Relaxed crystal structures

MnNiP (P-62m), relaxed in PBE:
{"group": "P-62m", "cell": {"a": 5.855, "c": 3.487}, "sites": [["Mn", "3g", 0.5954, 0, 0.5], ["Ni", "3f", 0.2552, 0, 0], ["P", "2c", "1/3", "2/3", 0], ["P", "1b", 0, 0, 0.5]]}
